Relaxed structures: Fm-3m LiF(100) on Pnma PbBi2S4(001)

6 cells of LiF(100) on 1 of PbBi2S4(001), with [001] along [010]; the film is strained by +2.9% and −1.2% in the plane and −0.3% along its normal. The learned potential PET-MAD placed the film on the substrate, for up to three pairs of terminations. DFT then relaxed up to 6 Å on each side of the interface, with the rest of the substrate held and the rest of the film rigid, and the same atoms of each slab alone.

The interface (16 Bi, 54 F, 54 Li, 8 Pb and 32 S atoms), relaxed in r2SCAN+rVV10:
164
Lattice="4.0817 0 0 0 11.7526 0 0 0 60.48" pbc="T T F"
S 1.02 11.451 7.069
S 3.063 3.12 7.322
Pb 1.024 8.902 8.274
Bi 3.062 0.795 8.47
Bi 1.026 4.331 8.831
S 3.059 6.433 8.783
S 3.061 9.724 10.03
S 1.018 1.959 10.402
Bi 3.064 6.978 11.442
S 1.022 5.214 11.546
Bi 1.02 10.943 11.86
Pb 3.061 2.912 12.408
S 1.02 8.674 13.101
S 3.061 0.205 13.292
S 3.061 6.081 14.359
S 1.02 2.798 14.551
Pb 3.061 8.789 15.244
Bi 1.02 5.085 15.877
Bi 3.061 1.201 16.041
S 1.02 11.126 16.13
S 1.02 7.811 17.278
S 3.061 3.942 17.636
S 3.061 0.627 18.785
Bi 1.02 10.552 18.873
Bi 3.061 6.668 19.037
Pb 1.02 2.964 19.671
S 3.061 8.954 20.364
S 1.02 5.671 20.555
S 1.02 11.547 21.622
S 3.061 3.078 21.814
Pb 1.02 8.84 22.507
Bi 3.061 0.791 23.14
Bi 1.02 4.675 23.304
S 3.061 6.503 23.393
S 3.061 9.818 24.541
S 1.02 1.934 24.899
S 1.02 5.25 26.048
Bi 3.061 7.077 26.136
Bi 1.02 10.961 26.3
Pb 3.061 2.912 26.934
S 1.02 8.674 27.627
S 3.061 0.205 27.818
S 3.061 6.081 28.885
S 1.02 2.798 29.077
Pb 3.061 8.789 29.77
Bi 1.021 5.059 30.322
S 1.019 11.108 30.609
Bi 3.058 1.138 30.718
S 1.016 7.874 31.684
S 3.057 3.791 32.159
Bi 1.018 10.258 33.3
S 3.054 0.564 33.414
Bi 3.055 6.701 33.535
Pb 1.017 3.023 33.996
S 3.053 8.973 34.745
S 1.013 5.652 34.919
F 2.943 2.303 37.43
F 0.903 0.349 37.477
Li 0.907 6.227 37.549
F 2.955 6.206 37.55
F 0.91 8.189 37.548
Li 2.945 0.335 37.571
Li 0.901 2.28 37.636
F 0.903 4.196 37.57
Li 2.945 4.271 37.62
Li 2.948 8.187 37.55
Li 0.904 10.124 37.606
F 2.943 10.169 37.581
Li 0.904 0.331 39.532
F 2.944 0.364 39.519
F 0.903 2.283 39.533
Li 2.943 2.298 39.545
F 2.945 4.239 39.537
Li 0.904 4.263 39.536
F 0.907 6.209 39.528
Li 2.948 6.228 39.517
Li 0.906 8.171 39.515
F 2.947 8.179 39.533
F 0.904 10.148 39.54
Li 2.945 10.133 39.53
F 0.904 0.342 41.509
Li 2.944 0.34 41.517
Li 0.903 2.297 41.523
F 2.944 2.298 41.51
F 0.904 4.254 41.508
Li 2.945 4.262 41.518
Li 0.905 6.22 41.509
F 2.946 6.215 41.505
F 0.905 8.176 41.507
Li 2.945 8.175 41.508
Li 0.903 10.131 41.516
F 2.945 10.14 41.508
Li 0.904 0.341 43.491
F 2.945 0.341 43.491
F 0.904 2.3 43.491
Li 2.945 2.3 43.491
Li 0.904 4.258 43.491
F 2.945 4.258 43.491
F 0.904 6.217 43.491
Li 2.945 6.217 43.491
Li 0.904 8.176 43.491
F 2.945 8.176 43.491
F 0.904 10.135 43.491
Li 2.945 10.135 43.491
F 0.904 0.341 45.469
Li 2.945 0.341 45.469
Li 0.904 2.3 45.469
F 2.945 2.3 45.469
F 0.904 4.258 45.469
Li 2.945 4.258 45.469
Li 0.904 6.217 45.469
F 2.945 6.217 45.469
F 0.904 8.176 45.469
Li 2.945 8.176 45.469
Li 0.904 10.135 45.469
F 2.945 10.135 45.469
Li 0.904 0.341 47.447
F 2.945 0.341 47.447
F 0.904 2.3 47.447
Li 2.945 2.3 47.447
Li 0.904 4.258 47.447
F 2.945 4.258 47.447
F 0.904 6.217 47.447
Li 2.945 6.217 47.447
Li 0.904 8.176 47.447
F 2.945 8.176 47.447
F 0.904 10.135 47.447
Li 2.945 10.135 47.447
F 0.904 0.341 49.425
Li 2.945 0.341 49.425
Li 0.904 2.3 49.425
F 2.945 2.3 49.425
F 0.904 4.258 49.425
Li 2.945 4.258 49.425
Li 0.904 6.217 49.425
F 2.945 6.217 49.425
F 0.904 8.176 49.425
Li 2.945 8.176 49.425
Li 0.904 10.135 49.425
F 2.945 10.135 49.425
Li 0.912 0.341 51.416
F 2.945 0.341 51.405
F 0.904 2.3 51.405
Li 2.953 2.3 51.416
Li 0.912 4.259 51.416
F 2.945 4.258 51.405
F 0.904 6.217 51.405
Li 2.953 6.218 51.416
Li 0.912 8.176 51.416
F 2.945 8.176 51.405
F 0.904 10.135 51.405
Li 2.953 10.135 51.416
Li 2.948 0.339 53.343
Li 0.907 2.298 53.343
Li 2.948 4.257 53.343
Li 0.907 6.215 53.343
Li 2.948 8.174 53.343
Li 0.907 10.133 53.343
F 0.906 0.342 53.424
F 2.947 2.3 53.424
F 0.906 4.259 53.424
F 2.947 6.218 53.424
F 0.906 8.177 53.424
F 2.947 10.135 53.424

The strained slab of Fm-3m LiF(100) alone (54 F and 54 Li atoms), relaxed in r2SCAN+rVV10:
108
Lattice="4.0817 0 0 0 11.7526 0 0 0 30.24" pbc="T T F"
F 0.898 0.345 7.18
Li 2.943 0.345 7.24
Li 0.899 2.303 7.239
F 2.94 2.304 7.18
F 0.899 4.262 7.179
Li 2.94 4.261 7.239
Li 0.897 6.22 7.239
F 2.941 6.221 7.18
F 0.898 8.18 7.18
Li 2.945 8.179 7.24
Li 0.905 10.139 7.239
F 2.938 10.139 7.18
Li 0.899 0.345 9.172
F 2.939 0.345 9.184
F 0.899 2.304 9.184
Li 2.94 2.303 9.173
Li 0.899 4.262 9.171
F 2.939 4.263 9.184
F 0.898 6.221 9.184
Li 2.94 6.221 9.172
Li 0.9 8.179 9.171
F 2.939 8.18 9.184
F 0.899 10.139 9.184
Li 2.937 10.139 9.171
F 0.898 0.345 11.163
Li 2.938 0.344 11.163
Li 0.896 2.304 11.164
F 2.939 2.304 11.163
F 0.898 4.263 11.163
Li 2.938 4.263 11.163
Li 0.898 6.222 11.163
F 2.939 6.222 11.163
F 0.898 8.181 11.163
Li 2.939 8.181 11.163
Li 0.896 10.138 11.163
F 2.939 10.139 11.163
Li 0.897 0.346 13.144
F 2.938 0.346 13.144
F 0.897 2.305 13.144
Li 2.938 2.305 13.144
Li 0.897 4.264 13.144
F 2.938 4.264 13.144
F 0.897 6.222 13.144
Li 2.938 6.222 13.144
Li 0.897 8.181 13.144
F 2.938 8.181 13.144
F 0.897 10.14 13.144
Li 2.938 10.14 13.144
F 0.897 0.346 15.122
Li 2.938 0.346 15.122
Li 0.897 2.305 15.122
F 2.938 2.305 15.122
F 0.897 4.264 15.122
Li 2.938 4.264 15.122
Li 0.897 6.222 15.122
F 2.938 6.222 15.122
F 0.897 8.181 15.122
Li 2.938 8.181 15.122
Li 0.897 10.14 15.122
F 2.938 10.14 15.122
Li 0.897 0.346 17.1
F 2.938 0.346 17.1
F 0.897 2.305 17.1
Li 2.938 2.305 17.1
Li 0.897 4.264 17.1
F 2.938 4.264 17.1
F 0.897 6.222 17.1
Li 2.938 6.222 17.1
Li 0.897 8.181 17.1
F 2.938 8.181 17.1
F 0.897 10.14 17.1
Li 2.938 10.14 17.1
F 0.897 0.346 19.078
Li 2.938 0.346 19.078
Li 0.897 2.305 19.078
F 2.938 2.305 19.078
F 0.897 4.264 19.078
Li 2.938 4.264 19.078
Li 0.897 6.222 19.078
F 2.938 6.222 19.078
F 0.897 8.181 19.078
Li 2.938 8.181 19.078
Li 0.897 10.14 19.078
F 2.938 10.14 19.078
Li 0.905 0.347 21.07
F 2.938 0.346 21.059
F 0.897 2.305 21.059
Li 2.946 2.305 21.07
Li 0.905 4.264 21.07
F 2.938 4.264 21.059
F 0.897 6.222 21.059
Li 2.946 6.223 21.07
Li 0.905 8.182 21.07
F 2.938 8.181 21.059
F 0.897 10.14 21.059
Li 2.946 10.141 21.07
Li 2.941 0.344 22.997
Li 0.9 2.303 22.997
Li 2.941 4.262 22.997
Li 0.9 6.221 22.997
Li 2.941 8.18 22.997
Li 0.9 10.138 22.997
F 0.899 0.347 23.078
F 2.94 2.306 23.078
F 0.899 4.264 23.078
F 2.94 6.223 23.078
F 0.899 8.182 23.078
F 2.94 10.141 23.078
